Relaxed structures from a DFT study of atomic F adsorbed on Ru(0001) precovered with 5.9 I per nm²

They can include metastable forms and reference structures, such as a clean host or a free molecule. Learned potentials proposed many of the starting structures, and made any amorphous part.

A slab (FI6Ru64), relaxed in rev-vdW-DF2 with the first 32 atoms held:
71
Lattice="10.8425 0 0 -5.4212 9.3898 0 0 0 22.5" pbc="T T F"
Ru 0 1.565 6
Ru 2.711 1.565 6
Ru 5.421 1.565 6
Ru 8.132 1.565 6
Ru -1.355 3.912 6
Ru 1.355 3.912 6
Ru 4.066 3.912 6
Ru 6.777 3.912 6
Ru -2.711 6.26 6
Ru 0 6.26 6
Ru 2.711 6.26 6
Ru 5.421 6.26 6
Ru -4.066 8.607 6
Ru -1.355 8.607 6
Ru 1.355 8.607 6
Ru 4.066 8.607 6
Ru 1.355 0.783 8.138
Ru 4.066 0.783 8.138
Ru 6.777 0.783 8.138
Ru 9.487 0.783 8.138
Ru 0 3.13 8.138
Ru 2.711 3.13 8.138
Ru 5.421 3.13 8.138
Ru 8.132 3.13 8.138
Ru -1.355 5.477 8.138
Ru 1.355 5.477 8.138
Ru 4.066 5.477 8.138
Ru 6.777 5.477 8.138
Ru -2.711 7.825 8.138
Ru 0 7.825 8.138
Ru 2.711 7.825 8.138
Ru 5.421 7.825 8.138
Ru 0.003 1.563 10.256
Ru 2.715 1.564 10.272
Ru 5.417 1.561 10.264
Ru 8.138 1.571 10.274
Ru -1.352 3.911 10.272
Ru 1.365 3.905 10.276
Ru 4.062 3.916 10.264
Ru 6.779 3.901 10.265
Ru -2.702 6.252 10.263
Ru -0.001 6.27 10.274
Ru 2.716 6.265 10.264
Ru 5.434 6.265 10.268
Ru -4.071 8.602 10.276
Ru -1.337 8.601 10.275
Ru 1.349 8.594 10.274
Ru 4.072 8.604 10.27
Ru 1.356 0.791 12.313
Ru 4.043 0.783 12.325
Ru 6.755 0.794 12.308
Ru 9.498 0.783 12.31
Ru -0.006 3.122 12.314
Ru 5.415 3.127 12.305
Ru -1.345 5.455 12.328
Ru 1.381 5.491 12.309
Ru 4.072 5.482 12.306
Ru 6.783 5.469 12.304
Ru -2.705 7.793 12.306
Ru 2.725 7.844 12.323
Ru 2.72 3.125 12.358
Ru 8.134 3.135 12.358
Ru 0.003 7.824 12.372
Ru 5.415 7.822 12.37
F 0.006 7.827 14.328
I 2.637 1.127 14.648
I 6.426 2.253 14.618
I 2.814 5.058 14.621
I -3.791 6.772 14.618
I 3.749 8.886 14.637
I -0.921 4.065 14.652

A slab (FI6Ru64), relaxed in rev-vdW-DF2 with the first 32 atoms held:
71
Lattice="10.8425 0 0 -5.4212 9.3898 0 0 0 22.5" pbc="T T F"
Ru 0 1.565 6
Ru 2.711 1.565 6
Ru 5.421 1.565 6
Ru 8.132 1.565 6
Ru -1.355 3.912 6
Ru 1.355 3.912 6
Ru 4.066 3.912 6
Ru 6.777 3.912 6
Ru -2.711 6.26 6
Ru 0 6.26 6
Ru 2.711 6.26 6
Ru 5.421 6.26 6
Ru -4.066 8.607 6
Ru -1.355 8.607 6
Ru 1.355 8.607 6
Ru 4.066 8.607 6
Ru 1.355 0.783 8.138
Ru 4.066 0.783 8.138
Ru 6.777 0.783 8.138
Ru 9.487 0.783 8.138
Ru 0 3.13 8.138
Ru 2.711 3.13 8.138
Ru 5.421 3.13 8.138
Ru 8.132 3.13 8.138
Ru -1.355 5.477 8.138
Ru 1.355 5.477 8.138
Ru 4.066 5.477 8.138
Ru 6.777 5.477 8.138
Ru -2.711 7.825 8.138
Ru 0 7.825 8.138
Ru 2.711 7.825 8.138
Ru 5.421 7.825 8.138
Ru 0 1.561 10.253
Ru 2.715 1.567 10.27
Ru 5.421 1.561 10.267
Ru 8.141 1.568 10.263
Ru -1.35 3.912 10.265
Ru 1.371 3.905 10.274
Ru 4.062 3.919 10.276
Ru 6.778 3.912 10.266
Ru -2.709 6.256 10.26
Ru 0.002 6.267 10.285
Ru 2.717 6.262 10.276
Ru 5.425 6.256 10.275
Ru -4.065 8.603 10.267
Ru -1.336 8.598 10.269
Ru 1.351 8.593 10.274
Ru 4.07 8.603 10.267
Ru 1.357 0.787 12.307
Ru 4.05 0.778 12.315
Ru 6.778 0.792 12.301
Ru 9.496 0.79 12.311
Ru -0.005 3.125 12.313
Ru 5.428 3.13 12.316
Ru 8.128 3.12 12.321
Ru -1.36 5.461 12.327
Ru 1.355 5.471 12.323
Ru 4.063 5.466 12.347
Ru 6.794 5.485 12.323
Ru -2.706 7.805 12.302
Ru 2.72 7.838 12.327
Ru 5.409 7.832 12.344
Ru 2.726 3.104 12.359
Ru 0.009 7.841 12.371
F 0.051 7.943 14.328
I 2.665 1.325 14.597
I 6.794 2.333 14.565
I -0.04 4.608 14.558
I 3.968 8.761 14.581
I -3.42 6.71 14.658
I 3.837 5.034 14.964

A slab (FI6Ru64), relaxed in rev-vdW-DF2 with the first 32 atoms held:
71
Lattice="10.8425 0 0 -5.4212 9.3898 0 0 0 22.5" pbc="T T F"
Ru 0 1.565 6
Ru 2.711 1.565 6
Ru 5.421 1.565 6
Ru 8.132 1.565 6
Ru -1.355 3.912 6
Ru 1.355 3.912 6
Ru 4.066 3.912 6
Ru 6.777 3.912 6
Ru -2.711 6.26 6
Ru 0 6.26 6
Ru 2.711 6.26 6
Ru 5.421 6.26 6
Ru -4.066 8.607 6
Ru -1.355 8.607 6
Ru 1.355 8.607 6
Ru 4.066 8.607 6
Ru 1.355 0.783 8.138
Ru 4.066 0.783 8.138
Ru 6.777 0.783 8.138
Ru 9.487 0.783 8.138
Ru 0 3.13 8.138
Ru 2.711 3.13 8.138
Ru 5.421 3.13 8.138
Ru 8.132 3.13 8.138
Ru -1.355 5.477 8.138
Ru 1.355 5.477 8.138
Ru 4.066 5.477 8.138
Ru 6.777 5.477 8.138
Ru -2.711 7.825 8.138
Ru 0 7.825 8.138
Ru 2.711 7.825 8.138
Ru 5.421 7.825 8.138
Ru 0.007 1.561 10.267
Ru 2.71 1.562 10.274
Ru 5.424 1.576 10.278
Ru 8.138 1.561 10.254
Ru -1.35 3.909 10.265
Ru 1.362 3.911 10.273
Ru 4.065 3.9 10.276
Ru 6.776 3.908 10.271
Ru -2.709 6.271 10.269
Ru 0.007 6.256 10.262
Ru 2.713 6.256 10.266
Ru 5.429 6.256 10.265
Ru -4.046 8.603 10.274
Ru -1.359 8.599 10.286
Ru 1.357 8.606 10.262
Ru 4.064 8.606 10.265
Ru 1.34 0.781 12.328
Ru 4.074 0.781 12.328
Ru 6.787 0.776 12.312
Ru 9.481 0.784 12.31
Ru 0.002 3.109 12.335
Ru 2.721 3.128 12.342
Ru 8.13 3.125 12.308
Ru -1.336 5.485 12.304
Ru 1.341 5.483 12.328
Ru 4.064 5.481 12.313
Ru 6.79 5.463 12.316
Ru 0.019 7.829 12.32
Ru 2.72 7.821 12.323
Ru 5.417 7.814 12.3
Ru 5.435 3.158 12.365
Ru -2.727 7.819 12.372
F -2.844 7.82 14.329
I 5.526 -0.001 14.559
I -0.082 1.404 14.58
I 7.015 3.992 14.598
I 4.074 7.059 14.564
I -0.032 5.427 14.668
I 3.226 3.13 14.953

A slab (FI6Ru64), relaxed in rev-vdW-DF2 with the first 32 atoms held:
71
Lattice="10.8425 0 0 -5.4212 9.3898 0 0 0 22.5" pbc="T T F"
Ru 0 1.565 6
Ru 2.711 1.565 6
Ru 5.421 1.565 6
Ru 8.132 1.565 6
Ru -1.355 3.912 6
Ru 1.355 3.912 6
Ru 4.066 3.912 6
Ru 6.777 3.912 6
Ru -2.711 6.26 6
Ru 0 6.26 6
Ru 2.711 6.26 6
Ru 5.421 6.26 6
Ru -4.066 8.607 6
Ru -1.355 8.607 6
Ru 1.355 8.607 6
Ru 4.066 8.607 6
Ru 1.355 0.783 8.138
Ru 4.066 0.783 8.138
Ru 6.777 0.783 8.138
Ru 9.487 0.783 8.138
Ru 0 3.13 8.138
Ru 2.711 3.13 8.138
Ru 5.421 3.13 8.138
Ru 8.132 3.13 8.138
Ru -1.355 5.477 8.138
Ru 1.355 5.477 8.138
Ru 4.066 5.477 8.138
Ru 6.777 5.477 8.138
Ru -2.711 7.825 8.138
Ru 0 7.825 8.138
Ru 2.711 7.825 8.138
Ru 5.421 7.825 8.138
Ru 0.007 1.565 10.271
Ru 2.716 1.562 10.277
Ru 5.428 1.563 10.258
Ru 8.133 1.571 10.277
Ru -1.352 3.902 10.281
Ru 1.358 3.915 10.279
Ru 4.065 3.914 10.275
Ru 6.798 3.906 10.271
Ru -2.712 6.252 10.262
Ru 0.011 6.257 10.273
Ru 2.709 6.253 10.267
Ru 5.425 6.257 10.267
Ru -4.066 8.611 10.257
Ru -1.352 8.6 10.261
Ru 1.358 8.604 10.265
Ru 4.069 8.602 10.269
Ru 1.36 0.774 12.325
Ru 4.078 0.781 12.311
Ru 6.78 0.764 12.318
Ru 9.504 0.783 12.322
Ru 0.01 3.116 12.335
Ru 2.722 3.123 12.341
Ru 5.426 3.115 12.302
Ru -1.359 5.488 12.314
Ru 1.368 5.47 12.347
Ru 4.076 5.5 12.325
Ru 6.763 5.479 12.318
Ru -2.709 7.831 12.3
Ru -0.01 7.822 12.331
Ru 2.698 7.831 12.319
Ru 5.431 7.811 12.32
Ru 8.127 3.141 12.37
F 8.034 3.246 14.327
I 0.089 1.508 14.578
I 4.247 2.208 14.579
I 5.46 6.274 14.584
I -1.497 7.058 14.56
I 2.068 9.036 14.666
I 1.65 5.083 14.965
